Relaxed point defects in KGaTe2 (I4/mcm)

Each is one defect in a periodic cell, named by the atoms that it adds and removes. Nearby atoms may have rearranged, and its site needn't be the most stable one. Unless it was free, the lattice is the bulk crystal's, which may come from another functional.

One Te vacancy (Ga12K12Te23, charge +2), relaxed in r2SCAN:
47
Lattice="4.3176 4.3176 10.5023 -4.3176 -4.3176 10.5023 8.6351 -8.6351 0" pbc="T T T"
K 4.2 -4.266 1.738
K 0.051 -0.117 1.737
Te 5.771 -7.188 3.423
Te 2.93 -1.379 3.485
Ga 4.358 -8.592 5.156
Ga 0.006 -4.311 5.248
K 4.322 -4.249 5.225
K 0.06 -0.005 5.228
Te 5.765 -10.065 6.938
Te 2.904 -7.174 6.943
Te 7.248 -5.701 7.018
Te 1.428 -2.899 6.981
Te 5.751 -1.409 6.987
Te 2.913 1.436 6.986
Ga 3.915 -9.039 8.345
K 4.287 -4.185 8.713
K 0.129 -0.03 8.71
Ga 4.331 0.012 8.738
Ga 0.03 -4.282 8.758
Ga 8.65 -4.306 8.782
Te 2.893 -10.06 10.502
Te 10.04 -5.77 10.498
Te 1.45 -5.727 10.499
Te -1.409 -2.853 10.496
Te 7.191 -2.908 10.496
Te 2.929 -1.38 10.507
Te 5.738 1.413 10.492
Ga 0.02 -4.29 12.239
Ga 8.642 -4.313 12.211
K 4.292 -4.19 12.285
K 0.121 -0.027 12.288
Ga 4.337 0.02 12.261
Ga 3.912 -9.048 12.658
Te 2.899 -7.176 14.05
Te 7.241 -5.705 13.985
Te 1.424 -2.902 14.003
Te 5.75 -1.409 14.014
Te 2.912 1.436 14.013
Te 5.765 -10.073 14.062
Ga 4.355 -8.593 15.839
Ga 0.012 -4.308 15.751
K 4.313 -4.247 15.77
K 0.066 -0.012 15.767
Te 2.929 -1.377 17.526
Te 5.773 -7.185 17.556
K 4.207 -4.269 19.26
K 0.047 -0.112 19.261

One Te vacancy (Ga12K12Te23, charge +1, atomic moments summing to 0.6 μB), relaxed in r2SCAN:
47
Lattice="4.3176 4.3176 10.5023 -4.3176 -4.3176 10.5023 8.6351 -8.6351 0" pbc="T T T"
K 4.254 -4.243 1.735
K 0.071 -0.066 1.736
Te 5.844 -7.115 3.44
Te 2.939 -1.372 3.494
Ga 4.388 -8.566 5.164
Ga 0.013 -4.305 5.234
K 4.339 -4.257 5.242
K 0.054 0.014 5.246
Te 5.769 -10.077 6.884
Te 2.897 -7.173 6.889
Te 1.431 -2.894 6.979
Te 5.761 -1.4 7.003
Te 2.927 1.443 7.004
Te 7.289 -5.658 7.09
Ga 3.564 -9.387 8.105
K 4.302 -4.23 8.714
K 0.081 -0.018 8.71
Ga 4.355 0.032 8.743
Ga 0.04 -4.282 8.759
Ga 8.712 -4.236 8.797
Te 2.844 -10.105 10.498
Te 1.465 -5.718 10.5
Te 10.065 -5.748 10.498
Te 7.212 -2.868 10.498
Te -1.391 -2.847 10.498
Te 2.946 -1.365 10.504
Te 5.762 1.438 10.492
Ga 0.032 -4.287 12.24
Ga 8.703 -4.245 12.196
K 4.302 -4.238 12.284
K 0.07 -0.019 12.285
Ga 4.358 0.04 12.254
Ga 3.555 -9.391 12.886
Te 7.288 -5.659 13.92
Te 1.43 -2.892 14.004
Te 5.757 -1.398 13.993
Te 2.924 1.444 13.994
Te 5.748 -10.083 14.116
Te 2.885 -7.185 14.11
Ga 4.375 -8.571 15.84
Ga 0.022 -4.3 15.763
K 4.339 -4.25 15.755
K 0.061 0.012 15.751
Te 5.846 -7.112 17.535
Te 2.941 -1.372 17.518
K 4.264 -4.247 19.261
K 0.065 -0.06 19.26

One Ga vacancy (Ga11K12Te24, charge -3), relaxed in r2SCAN:
47
Lattice="4.3176 4.3176 10.5023 -4.3176 -4.3176 10.5023 8.6351 -8.6351 0" pbc="T T T"
K 8.629 -8.316 1.745
K 4.647 -4.326 1.746
Te 5.717 -7.243 3.535
Te 2.912 -1.395 3.49
K 4.348 -4.312 5.249
Ga 4.32 -8.632 5.322
K 8.635 -8.61 5.255
Ga 4.32 0.002 5.269
Te 7.252 -5.691 6.925
Te 5.744 -10.07 7.005
Te 2.892 -7.201 7.005
Te 1.41 -2.909 6.977
Te 5.726 -1.417 7.041
Te 2.911 1.417 7.04
K 8.609 -8.562 8.737
Ga 0.005 -4.316 8.738
K 4.394 -4.341 8.735
Ga 8.642 -4.311 8.692
Ga 4.312 -0.006 8.788
Ga 4.318 -8.637 8.917
Te 2.791 -10.16 10.296
Te 5.848 -7.109 10.285
Te 1.416 -5.738 10.466
Te 10.046 -5.737 10.519
Te -1.413 -2.898 10.463
Te 7.222 -2.899 10.517
Te 2.89 -1.416 10.57
Te 5.743 1.413 10.552
K 8.301 -8.625 12.249
K 4.331 -4.637 12.246
Ga -0.002 -4.319 12.227
Ga 8.629 -4.322 12.267
Ga 4.32 0.003 12.268
Te 1.404 -2.916 13.983
Te 5.742 -1.431 13.998
Te 2.894 1.432 13.998
Te 7.232 -5.714 14.054
Te 5.876 -10.205 14.191
Te 2.761 -7.064 14.191
Ga 4.321 -8.631 15.55
Ga 4.315 -0.002 15.726
K 8.612 -8.646 15.753
K 4.31 -4.337 15.757
Te 5.711 -7.249 17.42
Te 2.908 -1.408 17.492
K 8.556 -8.611 19.239
K 4.349 -4.392 19.24

One Ga vacancy (Ga11K12Te24, charge -2, atomic moments summing to 0.6 μB), relaxed in r2SCAN:
47
Lattice="4.3176 4.3176 10.5023 -4.3176 -4.3176 10.5023 8.6351 -8.6351 0" pbc="T T T"
K 8.636 -8.383 1.746
K 4.613 -4.316 1.745
Te 5.729 -7.234 3.55
Te 2.92 -1.409 3.468
Ga 4.32 -8.633 5.318
K 8.625 -8.633 5.258
K 4.341 -4.327 5.251
Te 5.742 -10.073 7.007
Te 2.889 -7.201 7.006
Te 7.251 -5.694 7.037
Te 1.412 -2.909 6.956
Te 5.729 -1.415 6.994
Te 2.912 1.413 6.996
K 8.662 -8.602 8.743
Ga 0.007 -4.312 8.718
K 4.35 -4.268 8.741
Ga 4.322 -8.629 8.844
Ga 8.635 -4.32 8.799
Ga 4.315 -0.006 8.757
Te 2.789 -10.18 10.235
Te 5.838 -7.094 10.252
Te 1.422 -5.734 10.45
Te -1.425 -2.903 10.446
Te 2.892 -1.412 10.541
Te 5.74 1.411 10.524
Te 10.047 -5.751 10.574
Te 7.22 -2.889 10.572
K 8.332 -8.63 12.246
K 4.321 -4.575 12.245
Ga -0.006 -4.321 12.205
Ga 4.32 0.003 12.249
Ga 8.629 -4.323 12.31
Te 1.397 -2.906 13.949
Te 5.743 -1.427 13.979
Te 2.892 1.431 13.977
Te 7.218 -5.72 14.068
Te 5.821 -10.17 14.19
Te 2.828 -7.092 14.183
Ga 4.317 -8.637 15.632
Ga 0.007 -4.313 15.733
Ga 4.315 0 15.706
K 8.625 -8.624 15.753
K 4.327 -4.31 15.758
Te 2.911 -1.404 17.474
Te 5.715 -7.25 17.555
K 4.28 -4.34 19.244
K -0.025 -0.062 19.244

One interstitial Te atom (Ga12K12Te25, charge -2), loosely relaxed in r2SCAN:
49
Lattice="4.3176 4.3176 10.5023 -4.3176 -4.3176 10.5023 8.6351 -8.6351 0" pbc="T T T"
K 4.349 -4.446 1.785
K 0.241 -0.184 1.875
Te 5.663 -7.42 3.431
Te 2.984 -1.47 3.518
K 8.528 -8.648 5.247
K 4.386 -4.418 5.213
Ga 8.613 -4.381 5.181
Ga 4.347 -0.038 5.276
Te 2.85 -7.16 6.923
Te 7.172 -5.792 6.892
Te 1.382 -2.913 6.921
Te 5.748 -1.476 7.017
Te 2.87 1.332 7.005
Te 5.639 -10.11 7.054
Ga 4.496 -8.33 8.645
Ga 8.571 -4.418 8.697
Ga -0.027 -4.274 8.727
K 4.243 -4.26 8.681
K -0.003 -0.087 8.682
Ga 4.286 -0.094 8.754
Te 6.08 -6.837 9.987
Te 9.943 -5.956 10.493
Te 1.353 -5.683 10.47
Te 7.091 -3.024 10.512
Te -1.482 -2.887 10.479
Te 11.042 -2.906 10.508
Te 2.849 -1.472 10.547
Te 5.765 1.272 10.52
Te 3.135 -8.96 10.778
K 8.462 -8.697 12.245
K 4.282 -4.486 12.242
Ga -0.023 -4.289 12.243
Ga 8.486 -4.517 12.262
Ga 4.297 -0.083 12.255
Ga 5.074 -7.939 12.604
Te 1.412 -2.924 14.011
Te 5.724 -1.498 13.992
Te 2.87 1.353 13.983
Te 5.824 -10.238 14.144
Te 7.072 -5.898 14.112
Te 2.798 -7.096 14.206
Ga 8.559 -4.377 15.743
Ga 4.307 -0.058 15.708
K 4.313 -4.401 15.809
K -0.05 -0.068 15.764
Te 5.733 -7.37 17.475
Te 2.962 -1.473 17.488
K 0.18 -0.282 19.157
K 4.471 -4.58 19.307

One interstitial Te atom (Ga12K12Te25, charge -1, atomic moments summing to 0.6 μB), loosely relaxed in r2SCAN:
49
Lattice="4.3176 4.3176 10.5023 -4.3176 -4.3176 10.5023 8.6351 -8.6351 0" pbc="T T T"
K 4.272 -4.452 1.782
K 0.284 -0.244 1.867
Te 5.683 -7.411 3.441
Te 3 -1.468 3.516
K 8.56 -8.646 5.234
K 4.397 -4.392 5.205
Ga 8.633 -4.343 5.234
Ga 4.356 -0.033 5.27
Te 2.887 -7.132 6.923
Te 7.172 -5.806 6.91
Te 1.4 -2.904 6.931
Te 5.753 -1.487 6.995
Te 2.878 1.342 6.989
Te 5.656 -10.091 7.073
Ga 4.503 -8.325 8.642
Ga 8.559 -4.445 8.738
Ga -0.011 -4.267 8.729
K 4.276 -4.289 8.702
K -0.003 -0.089 8.695
Ga 4.294 -0.097 8.733
Te 6.022 -6.947 10.248
Te 9.952 -5.975 10.504
Te 1.374 -5.664 10.481
Te 7.102 -3.027 10.517
Te 11.061 -3.001 10.527
Te -1.466 -2.88 10.487
Te 2.863 -1.473 10.516
Te 5.757 1.269 10.501
Te 2.957 -8.999 10.648
Ga -0.011 -4.279 12.247
Ga 4.297 -0.088 12.248
Ga 8.514 -4.497 12.267
K 4.277 -4.386 12.264
K -0.078 -0.08 12.266
Ga 4.782 -8.137 12.472
Te 5.768 -10.136 14.035
Te 1.415 -2.911 14.017
Te 5.738 -1.484 13.994
Te 2.885 1.357 13.984
Te 7.109 -5.859 14.108
Te 2.869 -7.098 14.152
Ga 4.328 -0.041 15.714
K 4.351 -4.371 15.805
Ga 8.587 -4.361 15.751
K -0.043 -0.051 15.762
Te 5.733 -7.383 17.549
Te 2.978 -1.46 17.484
K 0.224 -0.289 19.146
K 4.339 -4.497 19.263

One interstitial K atom (Ga12K13Te24, charge +1), loosely relaxed in r2SCAN:
49
Lattice="4.3176 4.3176 10.5023 -4.3176 -4.3176 10.5023 8.6351 -8.6351 0" pbc="T T T"
K 4.224 -4.246 1.804
K 0.259 -0.401 1.904
Te 5.798 -7.393 3.362
Te 2.974 -1.425 3.559
Ga 4.382 -8.675 5.228
Ga 0.05 -4.33 5.208
K 4.411 -4.295 5.21
Ga 8.691 -4.364 5.268
K -0.031 -0.064 5.271
Te 3.006 -7.075 6.83
Te 7.208 -5.826 6.909
Te 1.397 -2.891 6.961
Te 5.775 -1.458 7.006
Te 2.876 1.326 7.013
Te 5.668 -10.064 7.098
Ga 4.479 -8.283 8.666
Ga 8.591 -4.595 8.732
K 4.321 -4.288 8.728
Ga -0.068 -4.224 8.734
K -0.045 -0.168 8.733
Ga 4.274 -0.132 8.744
Te 2.779 -8.898 10.509
Te 5.973 -7.025 10.487
Te 9.96 -6.144 10.503
Te 1.328 -5.565 10.498
K 10.981 -3.19 10.483
Te 7.369 -3.011 10.502
Te -1.631 -2.892 10.494
Te 2.883 -1.53 10.509
Te 5.729 1.24 10.492
Ga 4.494 -8.275 12.336
Ga 8.589 -4.597 12.273
K 4.328 -4.293 12.268
Ga -0.082 -4.234 12.259
K -0.052 -0.164 12.265
Ga 4.282 -0.124 12.255
Te 5.671 -10.061 13.905
Te 1.394 -2.896 14.014
Te 5.779 -1.457 13.991
Te 2.872 1.325 13.983
Te 7.211 -5.828 14.107
Te 3.01 -7.073 14.169
K -0.018 -0.069 15.727
Ga 0.055 -4.324 15.786
K 4.41 -4.294 15.788
Te 2.984 -1.427 17.451
Te 5.8 -7.402 17.624
K 0.263 -0.404 19.09
K 4.231 -4.253 19.194

One interstitial Ga atom (Ga13K12Te24, charge +3), loosely relaxed in r2SCAN:
49
Lattice="4.3176 4.3176 10.5023 -4.3176 -4.3176 10.5023 8.6351 -8.6351 0" pbc="T T T"
K 4.262 -4.107 1.8
K 0.262 -0.126 1.797
Te 5.704 -7.319 3.291
Te 2.97 -1.396 3.559
Ga 0.034 -4.334 5.234
K 4.327 -4.244 5.239
K 0.12 -0.048 5.239
Ga 8.64 -4.366 5.264
Te 5.813 -10.072 6.812
Te 2.94 -7.184 6.808
Te 7.174 -5.816 6.967
Te 1.441 -2.929 6.981
Te 5.786 -1.441 7.047
Te 2.938 1.425 7.048
Ga 4.538 -8.465 8.412
Ga 8.576 -4.416 8.6
K 4.22 -4.282 8.717
K 0.077 -0.143 8.718
Ga 0.049 -4.318 8.757
Ga 4.355 -0.015 8.765
Te 3.15 -9.858 10.431
Te 5.732 -7.288 10.457
Te 1.463 -5.745 10.509
Te 10.102 -5.658 10.502
Te -1.371 -2.904 10.511
Te 7.356 -2.883 10.504
Te 2.946 -1.413 10.516
Te 5.768 1.388 10.5
Ga 10.026 -2.977 11.067
Ga 8.352 -4.658 12.35
Ga 0.044 -4.325 12.274
K 4.199 -4.272 12.285
K 0.09 -0.168 12.286
Ga 4.359 -0.011 12.259
Ga 4.437 -8.572 12.418
Te 5.769 -10.102 14.041
Te 2.917 -7.229 14.036
Te 1.445 -2.926 14.033
Te 5.774 -1.448 13.995
Te 2.929 1.412 13.991
Te 7.029 -5.96 14.068
Ga 8.532 -4.473 15.66
Ga 0.055 -4.314 15.812
K 4.218 -4.287 15.77
K 0.074 -0.146 15.769
Te 5.74 -7.28 17.536
Te 2.957 -1.401 17.507
K 4.35 -4.169 19.212
K 0.193 -0.029 19.216

One interstitial Ga atom (Ga13K12Te24, charge +1), relaxed in r2SCAN:
49
Lattice="4.3176 4.3176 10.5023 -4.3176 -4.3176 10.5023 8.6351 -8.6351 0" pbc="T T T"
K 4.344 -4.227 1.755
K 0.077 0.023 1.765
Te 5.667 -7.27 3.443
Te 2.928 -1.373 3.484
Ga 8.514 -4.409 5.197
K 4.227 -4.273 5.203
K 0.019 -0.06 5.209
Ga 4.295 -8.629 5.277
Te 6.972 -5.941 6.725
Te 5.708 -10.064 7.019
Te 2.871 -7.216 7.027
Te 1.405 -2.891 6.957
Te 5.723 -1.409 6.992
Te 2.877 1.441 6.999
Ga 8.249 -4.654 8.588
Ga 4.414 -8.519 8.737
Ga 0.006 -4.278 8.735
K 4.234 -4.277 8.702
K 0.021 -0.055 8.703
Ga 4.301 0.015 8.731
Ga 9.993 -2.906 9.825
Te 5.873 -7.062 10.439
Te 1.421 -5.71 10.483
Te 9.981 -5.74 10.498
Te -1.415 -2.866 10.483
Te 7.162 -2.92 10.502
Te 2.896 -1.382 10.493
Te 5.719 1.421 10.484
Te 3.192 -9.777 10.745
Ga 0.011 -4.278 12.232
Ga 4.31 0.022 12.239
Ga 8.51 -4.399 12.33
K 4.257 -4.259 12.261
K 0.033 -0.039 12.262
Ga 4.612 -8.325 12.406
Te 5.805 -10.005 14.032
Te 2.931 -7.118 14.017
Te 1.417 -2.894 13.999
Te 5.726 -1.408 13.976
Te 2.885 1.444 13.972
Te 7.161 -5.773 14.094
Ga 4.305 0.021 15.715
K 8.643 -8.623 15.77
Ga -0.004 -4.286 15.752
K 4.297 -4.283 15.768
Te 2.913 -1.371 17.486
Te 5.546 -7.375 17.56
K 4.249 -4.186 19.226
K 0.092 -0.038 19.234

One interstitial Ga atom (Ga13K12Te24, charge +2, atomic moments summing to 0.7 μB), relaxed in r2SCAN:
49
Lattice="4.3176 4.3176 10.5023 -4.3176 -4.3176 10.5023 8.6351 -8.6351 0" pbc="T T T"
K 4.276 -4.16 1.776
K 0.209 -0.103 1.775
Te 5.641 -7.377 3.341
Te 2.965 -1.402 3.538
Ga 8.65 -4.355 5.231
Ga 0.038 -4.332 5.234
K 4.337 -4.284 5.229
K 0.08 -0.035 5.232
Te 5.822 -10.063 6.898
Te 2.95 -7.171 6.893
Te 7.19 -5.804 6.93
Te 1.449 -2.924 6.977
Te 5.775 -1.446 7.026
Te 2.933 1.413 7.03
Ga 4.572 -8.43 8.5
Ga 8.581 -4.421 8.616
K 4.259 -4.286 8.719
K 0.077 -0.113 8.718
Ga 0.055 -4.313 8.752
Ga 4.353 -0.019 8.755
Te 3.165 -9.833 10.352
Te 5.83 -7.185 10.476
Te 1.46 -5.742 10.507
Te 10.08 -5.709 10.483
Te -1.368 -2.904 10.507
Te 7.306 -2.91 10.481
Te 2.95 -1.417 10.512
Te 5.763 1.388 10.494
Ga 10.03 -2.979 11.108
Ga 4.452 -8.551 12.325
Ga 0.045 -4.324 12.265
K 4.248 -4.29 12.28
K 0.072 -0.122 12.279
Ga 4.357 -0.012 12.259
Ga 8.313 -4.691 12.376
Te 5.753 -10.098 13.993
Te 2.912 -7.244 13.994
Te 1.447 -2.925 14.021
Te 5.772 -1.446 13.993
Te 2.931 1.41 13.993
Te 7.011 -5.978 14.178
Ga 8.547 -4.458 15.718
Ga 0.049 -4.319 15.792
K 4.238 -4.29 15.774
K 0.075 -0.129 15.771
Te 5.733 -7.285 17.526
Te 2.96 -1.403 17.509
K 4.361 -4.205 19.216
K 0.161 -0.011 19.215

Te in place of one K atom (Ga12K11Te25, charge +1), relaxed in r2SCAN:
48
Lattice="4.3176 4.3176 10.5023 -4.3176 -4.3176 10.5023 8.6351 -8.6351 0" pbc="T T T"
K 4.324 -4.322 1.632
Te 0.043 -0.026 2.875
Te 2.817 -1.247 3.316
Te 5.828 -7.396 3.353
Ga 8.484 -4.368 5.212
Ga 0.137 -4.275 5.181
K 4.316 -4.345 5.181
K 8.579 -8.609 5.98
Te 5.67 -1.426 6.814
Te 2.947 -7.223 6.855
Te 1.523 -2.895 6.942
Te 7.097 -5.713 7.004
Te 2.92 1.484 7.047
Te 5.696 -10.139 7.066
Ga 4.263 -8.61 8.7
Ga 8.615 -4.361 8.71
Ga 0.036 -4.254 8.674
K 4.31 -4.31 8.712
Ga 4.361 -0.056 8.672
K 0.028 0.011 9.005
Te 5.861 1.323 10.347
Te 2.791 -9.992 10.396
Te 10.014 -5.814 10.433
Te 1.41 -5.706 10.433
Te -1.366 -2.804 10.402
Te 5.669 -7.224 10.477
Te 7.221 -2.935 10.466
Te 2.964 -1.423 10.474
Ga 4.178 -8.623 12.14
Ga 0.041 -4.187 12.111
Ga 4.489 -0.035 12.11
Ga 8.6 -4.44 12.153
K 4.315 -4.333 12.207
K 8.62 -8.632 12.325
Te 3.088 1.504 13.815
Te 5.572 -10.14 13.867
Te 2.827 -7.215 13.943
Te 5.811 -1.436 13.936
Te 7.243 -5.79 13.99
Te 1.392 -2.849 13.957
Ga 8.714 -4.437 15.733
K 4.313 -4.316 15.674
Ga -0.085 -4.191 15.708
K -0.002 -0.004 15.948
Te 5.667 -7.309 17.401
Te 2.972 -1.326 17.395
K 4.326 -4.34 19.11
K 0.009 -0.009 19.862

Te in place of one K atom (Ga12K11Te25, charge +3), relaxed in r2SCAN:
48
Lattice="4.3176 4.3176 10.5023 -4.3176 -4.3176 10.5023 8.6351 -8.6351 0" pbc="T T T"
K 4.19 -4.435 1.729
Te 2.68 -1.097 3.31
Te 5.739 -7.3 3.48
K 8.485 -8.696 5.225
K 4.168 -4.507 5.296
Ga 8.226 -4.194 5.367
Te 5.527 -1.478 6.83
Te 5.799 -10.143 7.034
Te 7.073 -5.783 7.027
Te 2.828 1.469 6.985
Te 2.893 -7.395 7.097
Te 1.304 -2.995 7.085
K 8.697 -8.557 8.717
Ga 0.076 -4.671 8.651
Ga 8.642 -4.424 8.738
Ga 4.239 -0.037 8.694
Ga 4.462 -8.706 8.769
K 4.271 -4.297 8.774
Te 5.718 1.306 10.439
Te 5.779 -7.176 10.497
Te 1.435 -5.879 10.538
Te 10.122 -5.762 10.461
Te 7.258 -2.962 10.463
Te -1.295 -2.855 10.482
Te 2.882 -1.44 10.502
Te 3.131 -10.167 10.676
Ga 8.686 -4.398 12.205
Ga 0.188 -4.296 12.221
K 4.416 -4.225 12.246
K 0.145 0.114 12.247
Te 5.114 -11.993 12.313
Ga 4.277 -8.336 12.262
Ga 4.305 -0.004 12.25
Te 5.742 -9.839 14.038
Te 2.709 -7.135 13.977
Te 7.252 -5.765 13.993
Te 1.439 -2.855 13.981
Te 5.72 -1.425 14.029
Te 2.937 1.448 13.993
K 4.352 -4.354 15.708
Ga -0.091 -4.165 15.708
Ga 4.231 -0.038 15.743
Ga 8.673 -4.411 15.785
K 0.141 0.044 15.8
Te 5.667 -7.334 17.382
Te 2.859 -1.568 17.484
K 4.185 -4.508 19.17
K 0.008 -0.175 19.346

Te in place of one K atom (Ga12K11Te25, charge -1), relaxed in r2SCAN:
48
Lattice="4.3176 4.3176 10.5023 -4.3176 -4.3176 10.5023 8.6351 -8.6351 0" pbc="T T T"
K 4.326 -4.372 1.684
Te 0.671 -0.121 2.162
Te 2.878 -1.33 3.167
Te 5.684 -7.241 3.52
K 4.276 -4.462 5.209
Ga 4.29 -8.622 5.293
K 8.403 -8.6 5.267
Te 1.456 -2.926 6.763
Te 5.621 -1.463 6.763
Te 7.204 -5.634 7.032
Te 2.86 1.423 6.953
Te 5.687 -10.052 7.067
Te 2.865 -7.216 7.053
Ga 0.156 -4.299 8.604
Ga 4.305 -0.109 8.632
K 8.662 -8.575 8.711
K 4.353 -4.27 8.705
Ga 4.266 -8.645 8.821
Ga 8.616 -4.314 8.837
Te -1.224 -2.84 10.286
Te 1.54 -5.777 10.358
Te 2.868 -1.452 10.416
Te 5.722 1.251 10.351
Te 5.71 -7.242 10.541
Te 2.926 -10.057 10.613
Te 10.009 -5.766 10.552
Te 7.176 -2.907 10.564
Ga 0.172 -4.237 12.013
K 4.309 -4.356 12.226
Ga 4.261 -0.014 12.171
K 8.555 -8.67 12.274
Ga 8.612 -4.346 12.296
Ga 4.308 -8.619 12.351
Te 1.416 -2.889 13.925
Te 5.714 -1.473 13.896
Te 2.816 -7.148 14.024
Te 2.788 1.263 13.977
Te 7.203 -5.739 14.059
Te 5.736 -9.859 14.196
Ga -0.107 -4.223 15.628
K 4.318 -4.288 15.738
Ga 4.268 -0.098 15.653
Ga 4.309 -8.448 15.846
K 8.626 -8.602 15.921
Te 2.935 -1.443 17.505
Te 5.714 -7.14 17.668
K 4.274 -4.363 19.239
K 0.074 -0.041 19.715

Te in place of one K atom (Ga12K11Te25, charge -3), relaxed in r2SCAN:
48
Lattice="4.3176 4.3176 10.5023 -4.3176 -4.3176 10.5023 8.6351 -8.6351 0" pbc="T T T"
K 4.28 -4.331 1.775
Te -0.088 -0.245 1.832
Te 5.618 -7.166 3.506
Te 2.839 -1.351 3.531
K 8.695 -8.456 5.095
K 4.139 -4.271 5.216
Ga 4.409 -0.124 5.235
Te 7.141 -5.69 6.871
Te 1.259 -3.001 6.933
Te 5.669 -9.985 6.98
Te 2.8 -7.16 7.023
Te 5.806 -1.58 7.01
Te 2.996 1.327 7.013
K 0.05 -0.066 8.648
Ga 4.229 -8.594 8.737
K 4.183 -4.289 8.733
Ga 8.491 -4.337 8.705
Ga 4.43 -0.115 8.748
Ga -0.026 -4.35 8.766
Te 5.702 -7.191 10.443
Te 9.915 -5.756 10.366
Te 5.884 1.263 10.413
Te 2.898 -10.016 10.505
Te 7.151 -2.896 10.489
Te -1.342 -2.79 10.492
Te 2.94 -1.408 10.514
Te 1.401 -5.716 10.589
Ga 4.329 -8.61 12.229
Ga 8.632 -4.319 12.215
Ga 4.46 0.015 12.24
Ga -0.07 -4.252 12.295
K 4.325 -4.286 12.255
K 0.12 0.089 12.257
Te 3.133 1.786 13.743
Te 5.818 -9.899 14.002
Te 2.879 -7.173 13.962
Te 7.216 -5.734 14.005
Te 1.437 -2.873 14.016
Te 5.721 -1.512 13.982
Ga 4.325 -8.563 15.708
Ga 8.545 -4.229 15.74
Ga 3.863 -0.116 15.672
K 4.272 -4.267 15.787
K 0.126 -0.021 15.905
Te 5.709 -7.239 17.525
Te 2.784 -1.639 17.854
K 4.385 -4.403 19.299
K 0.023 -0.091 19.562

Te in place of one K atom (Ga12K11Te25, charge +2, atomic moments summing to 0.6 μB), loosely relaxed in r2SCAN:
48
Lattice="4.3176 4.3176 10.5023 -4.3176 -4.3176 10.5023 8.6351 -8.6351 0" pbc="T T T"
K 4.242 -4.411 1.707
Te 9.267 -7.949 2.153
Te 2.682 -1.077 3.279
Te 5.648 -7.297 3.535
K 4.225 -4.482 5.281
K 8.41 -8.754 5.35
Ga 8.384 -4.282 5.354
Te 5.577 -1.449 6.849
Te 1.427 -2.96 6.944
Te 7.136 -5.791 7.037
Te 2.848 1.489 6.983
Te 5.704 -10.144 7.053
Te 2.841 -7.335 7.066
Ga 0.097 -4.453 8.649
K 4.28 -4.322 8.747
K 0.079 0.044 8.715
Ga 4.276 -0.008 8.697
Ga 4.313 -8.728 8.775
Ga 8.635 -4.387 8.776
Te -1.203 -2.823 10.369
Te 5.735 1.359 10.432
Te 5.716 -7.219 10.457
Te 1.454 -5.834 10.484
Te 10.108 -5.744 10.496
Te 7.22 -2.963 10.491
Te 2.918 -1.428 10.477
Te 2.962 -10.165 10.633
Ga 0.175 -4.231 12.121
Ga 4.213 -8.446 12.183
Ga 8.646 -4.41 12.244
K 4.364 -4.293 12.24
Ga 4.338 0.001 12.216
K 0.144 0.088 12.215
Te 5.778 -9.923 13.912
Te 2.79 -7.201 14.007
Te 7.212 -5.812 14.012
Te 1.451 -2.893 13.972
Te 5.748 -1.444 13.967
Te 2.957 1.439 13.965
K 4.32 -4.332 15.739
Ga -0.061 -4.15 15.727
Ga 4.301 -0.038 15.695
Ga 8.586 -4.406 15.803
K 0.109 0.014 15.82
Te 5.699 -7.329 17.444
Te 2.925 -1.471 17.48
K 4.245 -4.453 19.222
K 0.05 -0.047 19.472

Te in place of one K atom (Ga12K11Te25, charge -2, atomic moments summing to 0.6 μB), relaxed in r2SCAN:
48
Lattice="4.3176 4.3176 10.5023 -4.3176 -4.3176 10.5023 8.6351 -8.6351 0" pbc="T T T"
K 4.297 -4.28 1.728
Te 0.378 0.005 1.897
Te 2.643 -1.251 3.212
Te 5.65 -7.194 3.537
K 8.477 -8.6 5.131
Ga 4.295 -0.13 5.122
K 4.306 -4.357 5.217
Ga 4.257 -8.578 5.288
Te 1.475 -2.923 6.79
Te 5.791 -1.536 6.946
Te 5.673 -10.026 7.03
Te 7.227 -5.663 7.004
Te 2.957 1.346 6.958
Te 2.852 -7.18 7.069
Ga 0.157 -4.276 8.644
K 4.346 -4.305 8.734
Ga 4.377 -0.128 8.66
K 0.069 0.058 8.659
Ga 4.26 -8.636 8.814
Ga 8.597 -4.327 8.83
Te -1.274 -2.816 10.268
Te 1.469 -5.753 10.44
Te 2.906 -1.445 10.445
Te 5.774 1.26 10.376
Te 9.989 -5.77 10.544
Te 2.889 -10.032 10.59
Te 5.7 -7.247 10.551
Te 7.18 -2.9 10.563
Ga 0.002 -4.235 12.101
K 4.286 -4.342 12.241
Ga 4.317 -0.009 12.183
Ga 8.614 -4.335 12.299
K -0.044 -0.053 12.259
Ga 4.304 -8.65 12.352
Te 1.417 -2.917 13.921
Te 5.739 -1.477 13.928
Te 2.861 -7.145 14.033
Te 2.841 1.292 13.976
Te 7.196 -5.736 14.065
Te 5.751 -9.927 14.163
Ga 4.284 -0.09 15.67
Ga 4.362 -8.475 15.827
K 4.301 -4.288 15.756
K 0.019 -0.02 15.881
Te 2.952 -1.431 17.524
Te 5.739 -7.162 17.675
K 4.311 -4.356 19.267
K 0.042 -0.091 19.575
